Relaxed structures from a DFT study of Cr on Ga's site at the As core of the 30° Shockley partial in GaAs (F-43m)

They can include metastable forms and reference structures, such as a clean host or a free molecule. Learned potentials proposed many of the starting structures, and made any amorphous part.

The defect in the perfect supercell (As288CrGa287, charge +1, net moment 2 μB), relaxed in r2SCAN:
576
Lattice="20.8284 -19.6372 0 20.8284 19.6372 0 0 0 16.0337" pbc="T T T"
As 20.83 -17.181 0
Ga 23.146 -16.364 0
As 16.201 -13.91 0
As 23.145 -13.909 0
Ga 18.516 -13.092 0
Ga 25.459 -13.092 0
As 11.572 -10.638 0
As 18.515 -10.637 0
As 25.458 -10.637 -0.001
Ga 13.887 -9.82 0
Ga 20.829 -9.818 0
Ga 27.772 -9.821 0.003
As 13.886 -7.365 0
As 20.83 -7.364 0
Ga 9.258 -6.547 0
Ga 16.201 -6.546 0
Ga 23.143 -6.544 0
Ga 30.085 -6.536 0.013
As 9.258 -4.093 0
As 16.2 -4.092 0
As 23.141 -4.09 0
As 30.08 -4.087 0
As 37.032 -4.086 0.004
Ga 4.632 -3.273 0
Ga 11.572 -3.275 0
Ga 18.513 -3.273 0
Ga 25.453 -3.27 0
Ga 32.391 -3.273 0.014
As 4.63 -0.819 0
As 11.572 -0.82 0
As 18.513 -0.818 0
As 25.455 -0.816 0
As 39.345 -0.816 0.001
Ga 0.005 0.002 0
Ga 6.945 -0.002 0
Ga 13.885 -0.004 0
Ga 20.827 0.001 0
Ga 27.767 0.003 0
Ga 34.717 0.001 0.003
As 6.943 2.453 0
As 13.885 2.453 0
As 20.828 2.455 0
As 27.77 2.456 0
As 34.715 2.454 -0.001
Ga 9.257 3.268 0
Ga 16.199 3.269 0
Ga 23.142 3.273 0
Ga 30.084 3.272 0
Ga 37.031 3.273 0.001
As 9.256 5.725 0.001
As 16.201 5.726 0.001
As 23.142 5.728 0
As 30.086 5.726 0
Ga 11.57 6.535 0
Ga 18.516 6.543 0
Ga 25.457 6.546 0
Ga 32.4 6.545 0
As 11.569 8.996 0.004
As 18.516 8.999 0.001
As 25.457 9 0
Ga 20.832 9.818 0
Ga 27.772 9.817 0
As 20.83 12.273 0.001
As 27.772 12.272 0
Ga 23.147 13.093 0
As 23.145 15.546 0
Ga 18.524 16.37 0
Ga 19.674 -16.363 2.005
As 19.673 -13.909 2.004
As 26.614 -13.911 2.005
Ga 15.044 -13.092 2.004
Ga 21.988 -13.091 2.004
As 15.044 -10.638 2.004
As 21.987 -10.636 2.004
As 28.927 -10.64 2.006
Ga 10.415 -9.82 2.004
Ga 17.358 -9.819 2.004
Ga 24.301 -9.818 2.005
As 10.415 -7.366 2.004
As 17.358 -7.364 2.004
As 24.304 -7.364 2.002
As 31.24 -7.367 2.008
Ga 12.729 -6.547 2.004
Ga 19.672 -6.545 2.004
Ga 26.617 -6.542 2.007
Ga 33.544 -6.537 2.011
As 5.787 -4.092 2.004
As 12.729 -4.093 2.004
As 19.671 -4.09 2.004
As 26.612 -4.089 2.004
As 33.56 -4.087 2.008
Ga 8.101 -3.275 2.004
Ga 15.043 -3.274 2.004
Ga 21.984 -3.271 2.004
Ga 28.922 -3.268 2.01
Ga 35.875 -3.266 2.009
As 1.159 -0.818 2.005
As 8.1 -0.82 2.004
As 15.043 -0.819 2.004
As 21.984 -0.817 2.004
As 28.927 -0.816 2.004
As 35.874 -0.815 2.006
Ga 3.474 0 2.004
Ga 10.415 -0.003 2.004
Ga 17.356 -0.001 2.004
Ga 24.297 0.002 2.004
Ga 31.24 -0.002 2.007
Ga 38.189 0.004 2.006
As 3.472 2.454 2.004
As 10.414 2.453 2.005
As 17.356 2.455 2.005
As 24.299 2.456 2.004
As 31.244 2.452 2.002
As 38.188 2.456 2.005
Ga 5.786 3.271 2.005
Ga 12.728 3.268 2.004
Ga 19.671 3.272 2.005
Ga 26.612 3.274 2.004
Ga 33.558 3.273 2.005
As 12.727 5.725 2.005
As 19.671 5.728 2.005
As 26.614 5.728 2.004
As 33.558 5.727 2.003
Ga 8.098 6.542 2.006
Ga 15.039 6.543 2
Ga 21.986 6.545 2.005
Ga 28.928 6.545 2.004
As 15.042 9.005 2.005
As 21.986 9 2.005
As 28.929 8.999 2.004
Ga 10.41 9.813 2.009
Ga 17.358 9.818 2.002
Ga 24.301 9.818 2.004
As 17.352 12.273 2.005
As 24.3 12.273 2.005
Ga 19.673 13.096 2
Ga 26.616 13.091 2.004
As 19.673 15.548 2.005
Ga 21.99 16.366 2.004
As 20.83 -17.182 4.008
Ga 23.144 -16.364 4.009
As 16.202 -13.909 4.008
As 23.143 -13.91 4.008
Ga 18.516 -13.09 4.008
Ga 25.457 -13.093 4.009
As 11.573 -10.638 4.008
As 18.516 -10.636 4.008
As 25.456 -10.638 4.009
Ga 13.887 -9.819 4.008
Ga 20.83 -9.818 4.008
Ga 27.768 -9.821 4.01
As 13.887 -7.365 4.008
As 20.831 -7.364 4.007
As 27.77 -7.365 4.009
Ga 9.258 -6.548 4.009
Ga 16.201 -6.546 4.008
Ga 23.145 -6.544 4.008
Ga 30.079 -6.542 4.013
As 9.257 -4.093 4.008
As 16.2 -4.092 4.008
As 23.142 -4.09 4.008
As 30.084 -4.09 4.009
As 37.03 -4.088 4.01
Ga 4.631 -3.273 4.008
Ga 11.572 -3.275 4.008
Ga 18.513 -3.272 4.008
Ga 25.454 -3.27 4.009
Ga 32.395 -3.268 4.013
As 4.629 -0.819 4.008
As 11.571 -0.82 4.008
As 18.513 -0.817 4.009
As 25.456 -0.817 4.008
As 32.401 -0.816 4.009
As 39.345 -0.816 4.009
Ga 0.003 0.002 4.009
Ga 6.944 -0.002 4.008
Ga 13.885 -0.003 4.008
Ga 20.827 0.001 4.009
Ga 27.768 0.002 4.009
Ga 34.716 0.004 4.01
As 6.943 2.453 4.008
As 13.885 2.453 4.009
As 20.827 2.456 4.009
As 27.771 2.455 4.008
As 34.716 2.457 4.009
Ga 9.256 3.269 4.009
Ga 16.197 3.273 4.007
Ga 23.141 3.274 4.009
Ga 30.085 3.271 4.008
Ga 37.031 3.275 4.009
As 9.256 5.725 4.009
As 16.198 5.732 4.007
As 23.142 5.728 4.009
As 30.087 5.725 4.007
Ga 11.569 6.541 4.009
Ga 18.513 6.546 4.008
Ga 25.457 6.546 4.009
Ga 32.401 6.545 4.008
As 11.569 8.997 4.01
As 18.512 9.002 4.008
As 25.457 9 4.009
Ga 13.88 9.817 4.009
Ga 20.828 9.819 4.008
Ga 27.772 9.817 4.009
As 13.887 12.273 4.008
As 20.824 12.274 4.008
As 27.771 12.271 4.009
Ga 16.199 13.097 4.01
Ga 23.142 13.093 4.007
As 23.143 15.546 4.009
Ga 18.518 16.369 4.009
Ga 19.674 -16.363 6.013
As 19.673 -13.909 6.013
As 26.614 -13.911 6.013
Ga 15.045 -13.091 6.013
Ga 21.987 -13.091 6.013
As 15.045 -10.637 6.013
As 21.986 -10.637 6.013
As 28.927 -10.639 6.013
Ga 10.416 -9.82 6.012
Ga 17.359 -9.818 6.013
Ga 24.299 -9.819 6.013
As 10.415 -7.366 6.013
As 17.36 -7.364 6.013
As 24.3 -7.365 6.012
As 31.241 -7.366 6.012
Ga 12.73 -6.547 6.013
Ga 19.674 -6.545 6.013
Ga 26.611 -6.543 6.012
Ga 33.548 -6.539 6.013
As 5.786 -4.093 6.013
As 12.729 -4.093 6.013
As 19.672 -4.091 6.012
As 26.613 -4.09 6.012
As 33.558 -4.088 6.013
Ga 8.101 -3.275 6.013
Ga 15.043 -3.274 6.012
Ga 21.984 -3.272 6.012
Ga 28.924 -3.269 6.012
Ga 35.873 -3.267 6.013
As 1.159 -0.817 6.013
As 8.1 -0.82 6.013
As 15.042 -0.819 6.013
As 21.985 -0.818 6.012
As 28.928 -0.816 6.012
As 35.873 -0.815 6.013
Ga 3.474 0 6.013
Ga 10.414 -0.003 6.013
Ga 17.355 0.001 6.012
Ga 24.298 0.001 6.012
Ga 31.24 0.003 6.012
Ga 38.188 0.004 6.013
As 3.472 2.454 6.013
As 10.414 2.452 6.013
As 17.355 2.458 6.013
As 24.299 2.455 6.012
As 31.244 2.455 6.013
As 38.187 2.456 6.013
Ga 5.786 3.271 6.013
Ga 12.727 3.269 6.013
Ga 19.67 3.274 6.013
Ga 26.613 3.274 6.012
Ga 33.558 3.275 6.012
As 12.727 5.725 6.013
As 19.669 5.729 6.013
As 26.614 5.727 6.012
As 33.559 5.728 6.013
Ga 8.098 6.542 6.013
Ga 15.039 6.545 6.013
Ga 21.984 6.547 6.013
Ga 28.929 6.543 6.012
As 15.041 9.002 6.013
As 21.983 9.002 6.013
As 28.93 8.998 6.012
Ga 10.41 9.816 6.013
Ga 17.356 9.819 6.013
Ga 24.299 9.819 6.013
As 17.355 12.274 6.013
As 24.296 12.273 6.013
Ga 19.671 13.095 6.013
Ga 26.613 13.091 6.013
As 19.673 15.548 6.013
Ga 21.988 16.366 6.013
As 20.83 -17.182 8.017
Ga 23.144 -16.364 8.017
As 16.202 -13.909 8.017
As 23.143 -13.91 8.017
Ga 18.516 -13.091 8.017
Ga 25.457 -13.093 8.016
As 11.573 -10.638 8.017
As 18.516 -10.636 8.017
As 25.457 -10.638 8.016
Ga 13.887 -9.819 8.017
Ga 20.83 -9.818 8.017
Ga 27.768 -9.821 8.015
As 13.887 -7.365 8.017
As 20.831 -7.364 8.018
As 27.77 -7.365 8.016
Ga 9.258 -6.548 8.016
Ga 16.201 -6.546 8.017
Ga 23.144 -6.544 8.017
Ga 30.079 -6.542 8.011
As 9.258 -4.093 8.017
As 16.2 -4.092 8.017
As 23.142 -4.09 8.017
As 30.084 -4.09 8.016
As 37.03 -4.088 8.015
Ga 4.631 -3.273 8.017
Ga 11.572 -3.275 8.017
Ga 18.513 -3.272 8.016
Ga 25.454 -3.27 8.015
Ga 32.395 -3.267 8.011
As 4.629 -0.819 8.017
As 11.571 -0.82 8.017
As 18.513 -0.817 8.016
As 25.456 -0.817 8.017
As 32.401 -0.816 8.016
As 39.345 -0.816 8.016
Ga 0.003 0.002 8.016
Ga 6.944 -0.002 8.017
Ga 13.885 -0.003 8.017
Ga 20.827 0.001 8.016
Ga 27.768 0.003 8.015
Ga 34.716 0.004 8.015
As 6.943 2.453 8.017
As 13.885 2.453 8.017
As 20.828 2.455 8.016
As 27.771 2.456 8.017
As 34.716 2.456 8.016
Ga 9.257 3.269 8.016
Ga 16.197 3.273 8.018
Ga 23.142 3.274 8.016
Ga 30.085 3.271 8.017
Ga 37.031 3.275 8.016
As 9.256 5.725 8.016
As 16.197 5.732 8.018
As 23.142 5.728 8.016
As 30.087 5.725 8.018
Ga 11.569 6.541 8.016
Ga 18.513 6.546 8.018
Ga 25.457 6.546 8.016
Ga 32.401 6.545 8.017
As 11.569 8.997 8.015
As 18.512 9.002 8.017
As 25.457 9 8.016
Ga 13.88 9.817 8.016
Ga 20.828 9.819 8.018
Ga 27.772 9.817 8.016
As 13.887 12.273 8.018
As 20.823 12.274 8.018
As 27.771 12.271 8.016
Ga 16.199 13.098 8.017
Ga 23.141 13.093 8.018
As 23.143 15.546 8.017
Ga 18.518 16.369 8.016
Ga 19.674 -16.363 10.021
As 19.673 -13.909 10.021
As 26.614 -13.911 10.02
Ga 15.044 -13.092 10.021
Ga 21.988 -13.091 10.021
As 15.044 -10.638 10.021
As 21.987 -10.636 10.021
As 28.927 -10.64 10.019
Ga 10.415 -9.82 10.021
Ga 17.358 -9.819 10.021
Ga 24.301 -9.819 10.02
As 10.415 -7.365 10.021
As 17.358 -7.364 10.021
As 24.303 -7.364 10.023
As 31.24 -7.367 10.017
Ga 12.729 -6.547 10.021
Ga 19.672 -6.545 10.021
Ga 26.616 -6.542 10.018
Ga 33.544 -6.536 10.015
As 5.787 -4.092 10.021
As 12.729 -4.093 10.021
As 19.671 -4.09 10.021
As 26.612 -4.089 10.021
As 33.559 -4.087 10.017
Ga 8.101 -3.275 10.021
Ga 15.043 -3.275 10.021
Ga 21.984 -3.271 10.021
Ga 28.922 -3.268 10.015
Ga 35.875 -3.266 10.017
As 1.159 -0.818 10.021
As 8.101 -0.82 10.021
As 15.043 -0.819 10.021
As 21.984 -0.817 10.021
As 28.927 -0.816 10.021
As 35.874 -0.815 10.019
Ga 3.474 0 10.021
Ga 10.415 -0.003 10.021
Ga 17.356 -0.001 10.021
Ga 24.297 0.002 10.021
Ga 31.24 -0.002 10.018
Ga 38.189 0.004 10.02
As 3.472 2.454 10.021
As 10.414 2.453 10.021
As 17.357 2.455 10.02
As 24.299 2.456 10.021
As 31.244 2.452 10.023
As 38.188 2.456 10.021
Ga 5.786 3.271 10.021
Ga 12.728 3.268 10.021
Ga 19.671 3.272 10.021
Ga 26.612 3.274 10.021
Ga 33.558 3.273 10.02
As 12.727 5.725 10.02
As 19.671 5.727 10.02
As 26.614 5.728 10.021
As 33.558 5.727 10.021
Ga 8.098 6.542 10.019
Ga 15.039 6.543 10.025
Ga 21.986 6.545 10.021
Ga 28.929 6.545 10.021
As 15.042 9.005 10.021
As 21.986 9 10.02
As 28.929 8.999 10.021
Ga 10.41 9.813 10.016
Ga 17.358 9.818 10.024
Ga 24.301 9.818 10.021
As 17.351 12.273 10.021
As 24.3 12.273 10.02
Ga 19.672 13.096 10.025
Ga 26.615 13.091 10.021
As 19.673 15.548 10.02
Ga 21.99 16.366 10.021
As 20.83 -17.181 12.025
Ga 23.146 -16.364 12.025
As 16.201 -13.91 12.025
As 23.145 -13.909 12.025
Ga 18.516 -13.092 12.025
Ga 25.459 -13.092 12.024
As 11.572 -10.638 12.025
As 18.515 -10.637 12.025
As 25.458 -10.637 12.026
Ga 13.887 -9.82 12.025
Ga 20.829 -9.818 12.025
Ga 27.772 -9.821 12.022
As 13.886 -7.365 12.025
As 20.83 -7.364 12.025
As 27.773 -7.365 12.029
Ga 9.258 -6.547 12.025
Ga 16.201 -6.546 12.025
Ga 23.143 -6.544 12.025
Ga 30.084 -6.536 12.011
As 9.258 -4.093 12.025
As 16.2 -4.092 12.025
As 23.141 -4.09 12.025
As 30.08 -4.087 12.025
As 37.032 -4.086 12.021
Ga 4.632 -3.273 12.025
Ga 11.572 -3.275 12.025
Ga 18.513 -3.273 12.025
Ga 25.453 -3.27 12.024
Ga 32.39 -3.273 12.011
As 4.63 -0.819 12.025
As 11.572 -0.82 12.025
As 18.513 -0.818 12.025
As 25.455 -0.816 12.025
As 32.402 -0.818 12.029
As 39.345 -0.816 12.024
Ga 0.005 0.002 12.025
Ga 6.945 -0.002 12.025
Ga 13.885 -0.004 12.025
Ga 20.827 0.001 12.025
Ga 27.767 0.003 12.024
Ga 34.717 0.001 12.022
As 6.943 2.453 12.025
As 13.886 2.453 12.025
As 20.828 2.455 12.025
As 27.77 2.456 12.025
As 34.715 2.454 12.026
Ga 9.257 3.268 12.025
Ga 16.199 3.269 12.025
Ga 23.142 3.273 12.025
Ga 30.084 3.272 12.025
Ga 37.031 3.273 12.024
As 9.256 5.725 12.024
As 16.201 5.726 12.025
As 23.142 5.728 12.025
As 30.086 5.726 12.025
Ga 11.57 6.535 12.025
Ga 18.516 6.543 12.025
Ga 25.457 6.546 12.025
Ga 32.4 6.545 12.025
As 11.569 8.995 12.021
As 18.517 8.999 12.025
As 25.457 9 12.025
Ga 13.881 9.803 12.033
Ga 20.832 9.818 12.025
Ga 27.772 9.817 12.025
As 20.83 12.273 12.025
As 27.772 12.272 12.025
Ga 16.212 13.101 12.033
Ga 23.146 13.093 12.025
As 23.145 15.546 12.025
Ga 18.524 16.37 12.025
As 13.871 12.282 12.051
Ga 19.674 -16.366 14.029
As 19.672 -13.911 14.029
As 26.617 -13.907 14.029
Ga 15.044 -13.092 14.029
Ga 21.987 -13.092 14.029
As 15.044 -10.638 14.029
As 21.986 -10.637 14.029
As 28.928 -10.633 14.029
Ga 10.415 -9.82 14.029
Ga 17.358 -9.819 14.029
Ga 24.3 -9.819 14.029
As 10.415 -7.365 14.029
As 17.358 -7.365 14.029
As 24.301 -7.364 14.029
As 31.269 -7.355 14.028
Ga 12.729 -6.547 14.029
Ga 19.672 -6.545 14.029
Ga 26.613 -6.541 14.029
Cr 33.555 -6.542 14.031
As 5.787 -4.092 14.029
As 12.729 -4.093 14.029
As 19.671 -4.091 14.029
As 26.611 -4.089 14.029
As 33.557 -4.115 14.029
Ga 8.102 -3.275 14.029
Ga 15.043 -3.275 14.029
Ga 21.983 -3.271 14.029
Ga 28.92 -3.267 14.029
Ga 35.888 -3.273 14.029
As 1.16 -0.817 14.029
As 8.101 -0.82 14.029
As 15.043 -0.82 14.029
As 21.984 -0.817 14.029
As 28.925 -0.815 14.029
As 35.868 -0.818 14.029
Ga 3.476 0.001 14.029
Ga 10.415 -0.004 14.029
Ga 17.356 -0.001 14.029
Ga 24.297 0.002 14.029
Ga 31.238 0 14.029
Ga 38.191 -0.002 14.029
As 3.474 2.456 14.029
As 10.414 2.452 14.029
As 17.357 2.455 14.029
As 24.299 2.456 14.029
As 31.243 2.454 14.029
As 38.185 2.452 14.029
Ga 5.789 3.272 14.029
Ga 12.728 3.266 14.029
Ga 19.671 3.272 14.029
Ga 26.612 3.274 14.029
Ga 33.557 3.273 14.029
As 12.728 5.724 14.029
As 19.672 5.727 14.03
As 26.614 5.728 14.029
As 33.558 5.727 14.029
Ga 8.105 6.542 14.029
Ga 15.043 6.535 14.029
Ga 21.986 6.545 14.029
Ga 28.928 6.545 14.029
As 15.048 8.996 14.03
As 21.987 9 14.03
As 28.929 8.999 14.029
Ga 10.421 9.803 14.029
Ga 17.364 9.814 14.03
Ga 24.302 9.818 14.029
As 17.363 12.271 14.03
As 24.3 12.273 14.029
Ga 19.682 13.095 14.029
Ga 26.616 13.091 14.029
As 19.675 15.548 14.03
Ga 21.992 16.367 14.029
As 27.774 -7.365 16.03
As 32.402 -0.818 16.03
Ga 13.881 9.803 16.027
As 13.873 12.281 16.009
Ga 16.213 13.101 16.027
